Relaxed crystal structures

ScCr4Fe8 (I4/mmm), relaxed in PBEsol:
{"group": "I4/mmm", "cell": {"a": 8.044, "c": 4.576}, "sites": [["Sc", "2a", 0, 0, 0], ["Fe", "8f", 0.25, 0.25, 0.25], ["Cr", "8i", 0.3643, 0, 0], ["Fe", "8j", 0.2847, 0.5, 0]]}

YCr4Fe8 (I4/mmm), relaxed in PBEsol:
{"group": "I4/mmm", "cell": {"a": 8.153, "c": 4.627}, "sites": [["Y", "2a", 0, 0, 0], ["Fe", "8f", 0.25, 0.25, 0.25], ["Cr", "8i", 0.3671, 0, 0], ["Fe", "8j", 0.2752, 0.5, 0]]}
